Relaxed structures: amorphous Ga0.9Hf0.1O1.13N0.28 on GaN

The learned potential PET-MAD made the insulator by melting and quenching. DFT then relaxed each cell, the stacks only partly.

A periodic stack with two interfaces, and hydrogen caps where the channel is cut (Ga169H18Hf5N137O67), relaxed in r2SCAN:
396
Lattice="9.5674 5.5237 0 -9.5674 5.5237 0 0 0 46.5955" pbc="T T T"
Ga 6.336 5.523 0.031
Ga -1.63 8.258 0.037
Ga -0.02 5.506 0.079
Ga 9.545 5.53 0.084
Ga -6.384 5.551 0.135
Ga 1.578 8.293 0.051
N -0.052 1.852 0.633
N 3.164 1.889 0.641
N -1.627 4.599 0.628
N 1.562 4.561 0.642
N 4.748 4.59 0.616
N 7.941 4.594 0.65
N -3.223 7.341 0.644
N 3.149 7.323 0.606
N 6.308 7.363 0.621
N -4.799 4.605 0.696
N -0.016 7.366 0.663
N 1.565 10.126 0.689
Ga -0.007 1.852 2.587
Ga 3.187 1.86 2.595
Ga -4.778 4.602 2.617
Ga -1.602 4.601 2.582
Ga 1.598 4.596 2.583
Ga 4.774 4.601 2.569
Ga 7.966 4.602 2.603
Ga -3.198 7.359 2.59
Ga -0.001 7.367 2.61
Ga 3.188 7.353 2.571
Ga 6.368 7.367 2.578
Ga 1.589 10.124 2.625
N 0 0 3.237
N -4.784 2.762 3.237
N -1.595 2.762 3.237
N 1.595 2.762 3.237
N 4.784 2.762 3.237
N -6.378 5.524 3.237
N -3.189 5.524 3.237
N 0 5.524 3.237
N 3.189 5.524 3.237
N 6.378 5.524 3.237
N -1.595 8.286 3.237
N 1.595 8.286 3.237
Ga 0 0 5.194
Ga -4.784 2.762 5.194
Ga -1.595 2.762 5.194
Ga 1.595 2.762 5.194
Ga 4.784 2.762 5.194
Ga -6.378 5.524 5.194
Ga -3.189 5.524 5.194
Ga 0 5.524 5.194
Ga 3.189 5.524 5.194
Ga 6.378 5.524 5.194
Ga -1.595 8.286 5.194
Ga 1.595 8.286 5.194
N -3.189 1.841 5.834
N 0 1.841 5.834
N 3.189 1.841 5.834
N -7.973 4.603 5.834
N -4.784 4.603 5.834
N -1.595 4.603 5.834
N 1.595 4.603 5.834
N 4.784 4.603 5.834
N 7.973 4.603 5.834
N -3.189 7.365 5.834
N 0 7.365 5.834
N 3.189 7.365 5.834
Ga -3.189 1.841 7.792
Ga 0 1.841 7.792
Ga 3.189 1.841 7.792
Ga -7.973 4.603 7.792
Ga -4.784 4.603 7.792
Ga -1.595 4.603 7.792
Ga 1.595 4.603 7.792
Ga 4.784 4.603 7.792
Ga 7.973 4.603 7.792
Ga -3.189 7.365 7.792
Ga 0 7.365 7.792
Ga 3.189 7.365 7.792
N 0 0 8.432
N -4.784 2.762 8.432
N -1.595 2.762 8.432
N 1.595 2.762 8.432
N 4.784 2.762 8.432
N -6.378 5.524 8.432
N -3.189 5.524 8.432
N 0 5.524 8.432
N 3.189 5.524 8.432
N 6.378 5.524 8.432
N -1.595 8.286 8.432
N 1.595 8.286 8.432
Ga 0 0 10.389
Ga -4.784 2.762 10.389
Ga -1.595 2.762 10.389
Ga 1.595 2.762 10.389
Ga 4.784 2.762 10.389
Ga -6.378 5.524 10.389
Ga -3.189 5.524 10.389
Ga 0 5.524 10.389
Ga 3.189 5.524 10.389
Ga 6.378 5.524 10.389
Ga -1.595 8.286 10.389
Ga 1.595 8.286 10.389
N -3.189 1.841 11.029
N 0 1.841 11.029
N 3.189 1.841 11.029
N -7.973 4.603 11.029
N -4.784 4.603 11.029
N -1.595 4.603 11.029
N 1.595 4.603 11.029
N 4.784 4.603 11.029
N 7.973 4.603 11.029
N -3.189 7.365 11.029
N 0 7.365 11.029
N 3.189 7.365 11.029
H -3.189 1.841 12.049
H 0 1.841 12.049
H 3.189 1.841 12.049
H -7.973 4.603 12.049
H -1.595 4.603 12.049
H 4.784 4.603 12.049
H -3.189 7.365 12.049
H 0 7.365 12.049
H 3.189 7.365 12.049
H -3.189 1.841 16.009
H 0 1.841 16.009
H 3.189 1.841 16.009
H -7.973 4.603 16.009
H -1.595 4.603 16.009
H 4.784 4.603 16.009
H -3.189 7.365 16.009
H 0 7.365 16.009
H 3.189 7.365 16.009
N -3.189 1.841 17.029
N 0 1.841 17.029
N 3.189 1.841 17.029
N -7.973 4.603 17.029
N -4.784 4.603 17.029
N -1.595 4.603 17.029
N 1.595 4.603 17.029
N 4.784 4.603 17.029
N 7.973 4.603 17.029
N -3.189 7.365 17.029
N 0 7.365 17.029
N 3.189 7.365 17.029
Ga 0 0 17.669
Ga -4.784 2.762 17.669
Ga -1.595 2.762 17.669
Ga 1.595 2.762 17.669
Ga 4.784 2.762 17.669
Ga -6.378 5.524 17.669
Ga -3.189 5.524 17.669
Ga 0 5.524 17.669
Ga 3.189 5.524 17.669
Ga 6.378 5.524 17.669
Ga -1.595 8.286 17.669
Ga 1.595 8.286 17.669
N 0 0 19.626
N -4.784 2.762 19.626
N -1.595 2.762 19.626
N 1.595 2.762 19.626
N 4.784 2.762 19.626
N -6.378 5.524 19.626
N -3.189 5.524 19.626
N 0 5.524 19.626
N 3.189 5.524 19.626
N 6.378 5.524 19.626
N -1.595 8.286 19.626
N 1.595 8.286 19.626
Ga -3.189 1.841 20.266
Ga 0 1.841 20.266
Ga 3.189 1.841 20.266
Ga -7.973 4.603 20.266
Ga -4.784 4.603 20.266
Ga -1.595 4.603 20.266
Ga 1.595 4.603 20.266
Ga 4.784 4.603 20.266
Ga 7.973 4.603 20.266
Ga -3.189 7.365 20.266
Ga 0 7.365 20.266
Ga 3.189 7.365 20.266
N -3.189 1.841 22.223
N 0 1.841 22.223
N 3.189 1.841 22.223
N -7.973 4.603 22.223
N -4.784 4.603 22.223
N -1.595 4.603 22.223
N 1.595 4.603 22.223
N 4.784 4.603 22.223
N 7.973 4.603 22.223
N -3.189 7.365 22.223
N 0 7.365 22.223
N 3.189 7.365 22.223
Ga 0 0 22.863
Ga -4.784 2.762 22.863
Ga -1.595 2.762 22.863
Ga 1.595 2.762 22.863
Ga 4.784 2.762 22.863
Ga -6.378 5.524 22.863
Ga -3.189 5.524 22.863
Ga 0 5.524 22.863
Ga 3.189 5.524 22.863
Ga 6.378 5.524 22.863
Ga -1.595 8.286 22.863
Ga 1.595 8.286 22.863
N 0 0 24.82
N -4.784 2.762 24.82
N -1.595 2.762 24.82
N 1.595 2.762 24.82
N 4.784 2.762 24.82
N -6.378 5.524 24.82
N -3.189 5.524 24.82
N 0 5.524 24.82
N 3.189 5.524 24.82
N 6.378 5.524 24.82
N -1.595 8.286 24.82
N 1.595 8.286 24.82
Ga 7.98 4.611 25.44
Ga 0.003 1.837 25.45
Ga -3.18 1.852 25.458
Ga -7.97 4.605 25.474
Ga -4.778 4.602 25.458
Ga -1.583 4.609 25.482
Ga 1.601 4.607 25.493
Ga 4.778 4.598 25.478
Ga -6.369 7.364 25.452
Ga -3.192 7.361 25.459
Ga 0.005 7.364 25.458
Ga 3.186 7.366 25.492
N 0.045 1.831 27.372
N -3.142 1.871 27.411
N -7.931 4.62 27.418
N -4.747 4.589 27.399
N -1.525 4.621 27.424
N 7.998 4.639 27.371
N -6.321 7.362 27.385
N -3.169 7.357 27.398
N 0.018 7.39 27.391
N 1.651 4.608 27.471
N 4.795 4.595 27.452
N 3.201 7.371 27.471
Ga -1.58 8.319 27.945
Ga 1.64 2.731 28.001
Ga -4.746 2.768 28.042
Ga -1.51 2.766 28.035
Ga -6.324 5.528 28.016
Ga 6.401 5.543 27.97
Ga -9.529 5.533 28.082
Ga -3.152 5.505 28.065
Ga 3.228 5.535 28.137
Ga 0.075 5.58 28.125
Ga -4.748 8.262 28.084
Ga 1.584 8.314 28.095
O 1.751 2.395 29.811
O 6.363 5.612 29.839
O -1.835 8.525 29.79
O -4.64 2.696 29.924
O -1.142 2.897 29.865
O -6.188 5.471 29.892
O -4.751 7.968 29.947
O 1.268 8.45 29.899
N -3.124 5.427 29.973
N 9.513 5.516 29.98
N 0.164 5.686 30.037
O 3.392 5.642 30.053
Ga -1.413 4.651 30.488
Ga 7.885 4.76 30.56
Ga -3.105 7.293 30.642
Ga 4.98 6.496 30.744
Ga 0.163 1.749 30.822
Ga -6.387 7.225 30.803
Ga -4.758 4.36 30.856
Ga 1.536 10.072 30.942
Ga 1.865 5.206 31.142
Ga 0.063 7.367 31.061
O -7.895 6.258 31.851
O 1.405 3.7 32.008
N -6.43 3.983 32.054
N -1.872 7.321 32.116
O 1.517 6.663 32.227
O -1.382 4.546 32.314
O 0.397 8.96 32.274
O 7.56 4.823 32.36
O 5.58 6.845 32.447
O -4.037 5.002 32.508
O -5.598 7.226 32.469
N -0.594 1.837 32.649
O 3.854 4.674 32.848
Ga 2.112 8.241 32.99
Ga -0.048 3.603 33.104
Ga -2.463 5.8 33.09
Ga -5.743 5.389 33.176
Ga -1.295 8.826 33.169
Ga 7.356 6.621 33.277
Ga 0.893 0.993 33.548
Ga 3.641 3.085 33.775
Ga 4.698 5.885 33.838
O 1.934 2.306 34.373
O -4.197 8.205 34.569
O 6.464 5.392 34.655
O 0.241 10.849 34.672
O -2.487 2.381 34.784
O 2.008 8.309 34.815
O -0.129 4.192 34.874
O -5.739 5.643 34.952
N -2.503 5.669 34.993
N -1.082 8.45 35.033
O 4.491 7.059 35.244
Ga -4.235 6.481 35.425
O 3.136 4.233 35.476
Ga -1.915 3.896 35.602
Ga 0.586 9.37 35.618
Ga 1.452 3.507 35.715
Ga -1.175 6.749 35.838
Hf -2.972 9.191 35.938
Ga 6.172 6.756 36.082
Ga 3.102 7.908 36.337
O -3.818 7.438 36.974
Ga 3.76 4.862 37.113
O 5.641 5.015 37.102
O -5.269 3.931 37.176
O 0.702 3.52 37.325
N 1.401 9.111 37.304
O -2.278 1.755 37.368
O -2.152 4.412 37.426
O -0.325 6.573 37.43
N 3.094 6.507 37.523
O -1.624 9.247 37.489
Ga -6.798 4.6 38.071
O 3.514 3.395 38.242
Ga -3.838 4.376 38.262
Hf -0.297 4.681 38.497
Ga -4.856 7.414 38.543
Ga 0.104 8.267 38.467
O -6.444 6.32 38.631
Ga 7.085 4.287 39.01
Ga -2.281 2.001 39.132
Ga 2.597 6.532 39.247
O -3.903 5.862 39.423
O -3.715 3.106 39.594
O -3.836 8.697 39.61
N 1.525 4.946 39.717
O -0.879 3.103 39.79
Ga 2.548 3.439 39.818
O -6.397 4.033 39.884
O 1.177 7.524 39.864
O -0.999 8.965 39.898
O -8.793 5.861 40.142
O -1.065 5.931 40.102
N 7.107 5.895 40.12
O 3.939 6.745 40.563
Hf -6.967 5.813 40.751
Ga -5.104 3.034 40.859
Ga -2.74 5.749 40.92
N 3.319 2.249 41.029
Ga 0.589 6.036 41.024
Ga 8.801 5.773 41.077
Ga 5.553 6.057 41.264
Ga -4.496 8.353 41.322
Ga -1.344 8.277 41.536
Ga -0.831 3.455 41.671
N -3.001 7.378 42.034
N -2.356 4.402 42.117
O 5.146 4.505 42.213
O -0.504 1.714 42.313
O -5.43 4.31 42.261
O 0.677 4.483 42.284
O 0.079 7.334 42.324
O 5.626 7.553 42.315
O -1.234 9.98 42.36
O -7.833 5.526 42.683
Ga 0.704 1.23 43.647
Hf -3.383 3.53 43.587
Hf -6.707 4.179 43.813
Ga 1.474 4.49 43.941
Ga -3.112 7.204 43.945
Ga 4.73 4.528 44.018
Ga 0.052 7.362 44.142
Ga -1.611 10.065 44.14
N 3.101 5.137 44.607
O 1.248 2.715 44.658
O 6.344 5.277 44.745
O -3.33 5.531 44.709
N -1.57 8.206 44.699
O -4.522 8.276 44.673
O 1.495 8.408 44.739
O -2.019 2.82 44.764
O -5.14 3.196 44.793
O 9.342 5.593 44.818
O 0.227 5.656 44.831
O -6.586 5.69 44.947
Ga -1.659 2.757 46.535
Ga 3.129 5.473 46.47
Ga 1.548 2.732 46.556
Ga -3.231 5.5 46.574
Ga -4.795 8.271 46.555
Ga 4.709 8.309 46.587

A periodic stack with two interfaces, and hydrogen caps where the channel is cut (Ga169H18Hf5N137O67), relaxed in r2SCAN:
396
Lattice="9.5674 5.5237 0 -9.5674 5.5237 0 0 0 47.2668" pbc="T T T"
Ga -4.733 2.737 0.016
Ga -3.142 5.52 0.027
Ga 1.597 2.698 0.12
Ga -9.514 5.537 0.059
Ga 3.18 5.51 0.116
Ga 6.457 5.535 0.058
Ga -4.737 8.268 0.155
N 0.067 7.358 0.518
N -3.131 1.854 0.639
N -7.912 4.612 0.616
N -4.733 4.585 0.647
N -1.555 4.584 0.59
N 1.579 4.579 0.65
N 3.222 7.358 0.629
N -0.007 1.834 0.699
N 4.822 4.612 0.665
N -6.343 7.338 0.671
N -3.123 7.357 0.661
N -1.538 10.115 0.668
Ga 0.013 7.366 2.524
Ga -3.176 1.85 2.584
Ga -0.015 1.84 2.616
Ga -7.964 4.601 2.574
Ga -4.777 4.601 2.595
Ga -1.585 4.594 2.561
Ga 1.581 4.604 2.605
Ga 4.792 4.61 2.621
Ga -6.377 7.354 2.622
Ga -3.168 7.362 2.604
Ga 3.189 7.375 2.584
Ga -1.586 10.121 2.599
N 0 0 3.237
N -4.784 2.762 3.237
N -1.595 2.762 3.237
N 1.595 2.762 3.237
N 4.784 2.762 3.237
N -6.378 5.524 3.237
N -3.189 5.524 3.237
N 0 5.524 3.237
N 3.189 5.524 3.237
N 6.378 5.524 3.237
N -1.595 8.286 3.237
N 1.595 8.286 3.237
Ga 0 0 5.194
Ga -4.784 2.762 5.194
Ga -1.595 2.762 5.194
Ga 1.595 2.762 5.194
Ga 4.784 2.762 5.194
Ga -6.378 5.524 5.194
Ga -3.189 5.524 5.194
Ga 0 5.524 5.194
Ga 3.189 5.524 5.194
Ga 6.378 5.524 5.194
Ga -1.595 8.286 5.194
Ga 1.595 8.286 5.194
N -3.189 1.841 5.835
N 0 1.841 5.835
N 3.189 1.841 5.835
N -7.973 4.603 5.835
N -4.784 4.603 5.835
N -1.595 4.603 5.835
N 1.595 4.603 5.835
N 4.784 4.603 5.835
N 7.973 4.603 5.835
N -3.189 7.365 5.835
N 0 7.365 5.835
N 3.189 7.365 5.835
Ga -3.189 1.841 7.792
Ga 0 1.841 7.792
Ga 3.189 1.841 7.792
Ga -7.973 4.603 7.792
Ga -4.784 4.603 7.792
Ga -1.595 4.603 7.792
Ga 1.595 4.603 7.792
Ga 4.784 4.603 7.792
Ga 7.973 4.603 7.792
Ga -3.189 7.365 7.792
Ga 0 7.365 7.792
Ga 3.189 7.365 7.792
N 0 0 8.432
N -4.784 2.762 8.432
N -1.595 2.762 8.432
N 1.595 2.762 8.432
N 4.784 2.762 8.432
N -6.378 5.524 8.432
N -3.189 5.524 8.432
N 0 5.524 8.432
N 3.189 5.524 8.432
N 6.378 5.524 8.432
N -1.595 8.286 8.432
N 1.595 8.286 8.432
Ga 0 0 10.389
Ga -4.784 2.762 10.389
Ga -1.595 2.762 10.389
Ga 1.595 2.762 10.389
Ga 4.784 2.762 10.389
Ga -6.378 5.524 10.389
Ga -3.189 5.524 10.389
Ga 0 5.524 10.389
Ga 3.189 5.524 10.389
Ga 6.378 5.524 10.389
Ga -1.595 8.286 10.389
Ga 1.595 8.286 10.389
N -3.189 1.841 11.029
N 0 1.841 11.029
N 3.189 1.841 11.029
N -7.973 4.603 11.029
N -4.784 4.603 11.029
N -1.595 4.603 11.029
N 1.595 4.603 11.029
N 4.784 4.603 11.029
N 7.973 4.603 11.029
N -3.189 7.365 11.029
N 0 7.365 11.029
N 3.189 7.365 11.029
H -3.189 1.841 12.049
H 0 1.841 12.049
H 3.189 1.841 12.049
H -7.973 4.603 12.049
H -1.595 4.603 12.049
H 4.784 4.603 12.049
H -3.189 7.365 12.049
H 0 7.365 12.049
H 3.189 7.365 12.049
H -3.189 1.841 16.009
H 0 1.841 16.009
H 3.189 1.841 16.009
H -7.973 4.603 16.009
H -1.595 4.603 16.009
H 4.784 4.603 16.009
H -3.189 7.365 16.009
H 0 7.365 16.009
H 3.189 7.365 16.009
N -3.189 1.841 17.029
N 0 1.841 17.029
N 3.189 1.841 17.029
N -7.973 4.603 17.029
N -4.784 4.603 17.029
N -1.595 4.603 17.029
N 1.595 4.603 17.029
N 4.784 4.603 17.029
N 7.973 4.603 17.029
N -3.189 7.365 17.029
N 0 7.365 17.029
N 3.189 7.365 17.029
Ga 0 0 17.669
Ga -4.784 2.762 17.669
Ga -1.595 2.762 17.669
Ga 1.595 2.762 17.669
Ga 4.784 2.762 17.669
Ga -6.378 5.524 17.669
Ga -3.189 5.524 17.669
Ga 0 5.524 17.669
Ga 3.189 5.524 17.669
Ga 6.378 5.524 17.669
Ga -1.595 8.286 17.669
Ga 1.595 8.286 17.669
N 0 0 19.626
N -4.784 2.762 19.626
N -1.595 2.762 19.626
N 1.595 2.762 19.626
N 4.784 2.762 19.626
N -6.378 5.524 19.626
N -3.189 5.524 19.626
N 0 5.524 19.626
N 3.189 5.524 19.626
N 6.378 5.524 19.626
N -1.595 8.286 19.626
N 1.595 8.286 19.626
Ga -3.189 1.841 20.266
Ga 0 1.841 20.266
Ga 3.189 1.841 20.266
Ga -7.973 4.603 20.266
Ga -4.784 4.603 20.266
Ga -1.595 4.603 20.266
Ga 1.595 4.603 20.266
Ga 4.784 4.603 20.266
Ga 7.973 4.603 20.266
Ga -3.189 7.365 20.266
Ga 0 7.365 20.266
Ga 3.189 7.365 20.266
N -3.189 1.841 22.223
N 0 1.841 22.223
N 3.189 1.841 22.223
N -7.973 4.603 22.223
N -4.784 4.603 22.223
N -1.595 4.603 22.223
N 1.595 4.603 22.223
N 4.784 4.603 22.223
N 7.973 4.603 22.223
N -3.189 7.365 22.223
N 0 7.365 22.223
N 3.189 7.365 22.223
Ga 0 0 22.863
Ga -4.784 2.762 22.863
Ga -1.595 2.762 22.863
Ga 1.595 2.762 22.863
Ga 4.784 2.762 22.863
Ga -6.378 5.524 22.863
Ga -3.189 5.524 22.863
Ga 0 5.524 22.863
Ga 3.189 5.524 22.863
Ga 6.378 5.524 22.863
Ga -1.595 8.286 22.863
Ga 1.595 8.286 22.863
N 0 0 24.82
N -4.784 2.762 24.82
N -1.595 2.762 24.82
N 1.595 2.762 24.82
N 4.784 2.762 24.82
N -6.378 5.524 24.82
N -3.189 5.524 24.82
N 0 5.524 24.82
N 3.189 5.524 24.82
N 6.378 5.524 24.82
N -1.595 8.286 24.82
N 1.595 8.286 24.82
Ga -3.188 1.845 25.496
Ga -0.014 1.848 25.475
Ga 3.181 1.843 25.471
Ga -7.977 4.608 25.464
Ga -4.789 4.601 25.462
Ga -1.598 4.598 25.485
Ga 1.589 4.6 25.47
Ga 4.785 4.607 25.479
Ga 7.967 4.608 25.467
Ga -3.2 7.364 25.455
Ga 0.002 7.371 25.452
Ga 3.186 7.362 25.471
N -0.068 1.86 27.413
N 3.139 1.852 27.431
N -7.998 4.636 27.404
N -4.82 4.604 27.411
N -1.629 4.623 27.44
N 1.543 4.588 27.425
N 4.756 4.609 27.434
N 7.942 4.607 27.415
N 3.155 7.344 27.418
N -3.252 7.371 27.405
N -0.019 7.4 27.383
N 6.347 7.381 27.442
Ga -0.039 0.027 28.025
Ga 4.725 2.774 28.048
Ga -6.405 5.528 28.045
Ga -3.234 5.527 28.032
Ga 3.138 5.498 28.047
Ga -0.034 5.568 28.023
Ga -1.634 8.281 27.976
Ga 4.737 8.282 28.05
Ga 1.516 2.744 28.065
Ga 6.359 5.54 28.121
Ga 1.582 8.316 28.069
Ga -1.64 2.781 28.192
O -1.757 8.081 29.833
O -0.062 0.07 29.892
O 1.472 2.615 29.938
O 3.077 5.321 29.924
O -6.375 5.569 29.932
O -3.372 5.587 29.917
O 0.033 5.746 29.867
N 1.611 8.405 29.945
O 4.597 8.378 29.913
O 4.629 2.717 29.957
N 6.357 5.524 30.012
N -1.682 2.831 30.076
Ga 0.097 7.524 30.826
Ga 3.038 1.856 30.869
Ga 4.77 4.858 30.907
Ga 1.359 10.086 30.876
Ga -4.928 4.542 30.983
Ga 1.432 4.863 30.999
Ga 7.954 4.935 30.951
Ga 3.052 7.503 31.044
Ga -1.869 4.497 31.061
Hf -3.204 7.394 31.062
Ga 6.276 7.423 31.064
Hf -0.118 2.102 31.474
N -0.337 9.257 31.826
O -3.452 3.748 31.893
O -7.993 6.203 31.872
O -4.968 6.399 31.937
N 4.558 6.511 31.935
O 1.505 6.579 31.889
O 2.708 3.501 31.985
O -1.805 6.299 32.033
O -1.674 0.976 32.053
O -6.45 3.74 32.086
O 5.962 3.66 32.092
N -0.085 4.151 32.1
Ga -0.533 5.515 33.407
O 0.397 2.117 33.651
Ga 4.135 6.262 33.732
Ga -0.39 9.147 33.683
Ga -8.145 6.128 33.785
Ga -5.099 6.427 33.783
Hf 1.894 3.508 33.875
Ga 5.769 3.819 33.953
Ga 3.059 9.088 33.956
O 2.887 1.686 34.185
O -0.44 7.375 34.244
O -3.736 7.493 34.316
N 4.056 4.486 34.416
O 1.11 5.307 34.419
N 1.249 9.901 34.463
O -5.424 4.905 34.693
O -1.792 5.265 34.836
O -2.045 9.49 34.781
N 3.75 7.644 34.889
Ga -2.086 7.137 35.022
O 6.337 6.363 35.597
Ga 0.878 6.125 36.034
Ga 5.255 7.727 36.047
O 1.948 3.338 36.056
Ga 1.083 9.567 36.338
O -3.65 3.9 36.499
Hf 3.665 4.296 36.487
Ga 7.154 5.041 36.529
Ga -5.263 4.877 36.58
O 5.621 3.751 36.806
Ga -2.035 4.958 36.77
O -2.263 6.889 36.837
O 0.911 7.79 36.78
O 2.578 5.879 36.946
O -0.348 10.52 37.046
O -0.13 4.898 37.069
O -6.783 3.971 37.222
O -5.239 6.538 37.215
Ga -3.807 7.569 37.529
Ga 1.14 3.659 37.798
Ga 2.655 7.597 37.772
O 4.627 7.406 37.918
O 3.027 3.468 38.298
N 6.992 5.526 38.478
O -2.549 4.869 38.655
Ga 8.895 5.171 38.875
Ga 6.058 7.126 39.075
N 0.304 3.213 39.383
O 1.73 7.341 39.394
O -1.117 8.895 39.449
N -3.844 7.855 39.453
Ga 3.865 2.769 39.724
Ga 6.68 3.989 39.695
Ga -1.344 3.976 39.764
Ga -3.086 6.14 40.008
Ga -0.094 7.554 40.231
N -0.061 0.309 40.499
N -2.626 2.611 40.455
O -1.243 6.093 40.484
Ga 0.834 1.977 40.679
O 2.79 1.724 40.898
O 3.939 4.162 40.944
O -4.434 5.18 40.905
O 4.162 7.145 41.036
Ga 2.502 7.775 41.047
O 6.582 5.16 41.157
Ga -1.762 1.133 41.601
N 0.897 8.373 41.7
Ga 4.941 5.674 41.831
Ga -3.727 3.524 41.912
Ga 0.505 10.179 41.934
Ga -5.915 5.722 42.041
O -0.288 2.237 42.286
Ga 3.505 3.18 42.471
O -5.555 3.984 42.835
O 6.153 7.175 42.828
O -2.535 4.534 42.893
O -7.761 5.756 42.877
O -5.121 7.117 43.039
O 8.67 5.353 43.111
O 1.847 3.348 43.232
O 4.483 4.604 43.262
Hf 0.547 1.505 43.986
Ga -1.762 4.487 44.505
Ga -6.058 3.733 44.609
Ga -4.513 6.614 44.716
Ga 6.426 7.332 44.656
Ga 1.628 4.304 44.792
Ga -1.471 10.181 44.752
Ga 4.874 4.551 44.998
N -1.55 2.708 45.187
O 0.026 5.156 45.264
O 2.038 8.546 45.342
O -4.638 2.73 45.402
O -5.891 5.5 45.4
N 6.428 5.529 45.386
O -3.031 5.686 45.411
O -1.535 8.505 45.364
O -0.034 0.153 45.482
O 3.138 5.121 45.541
O -4.689 8.281 45.549
O 1.451 2.578 45.551
Ga -1.528 2.736 47.123
Ga 1.671 8.315 47.103
Ga 0.012 5.506 47.174
Ga -1.551 8.294 47.166
Ga -6.311 5.512 47.255
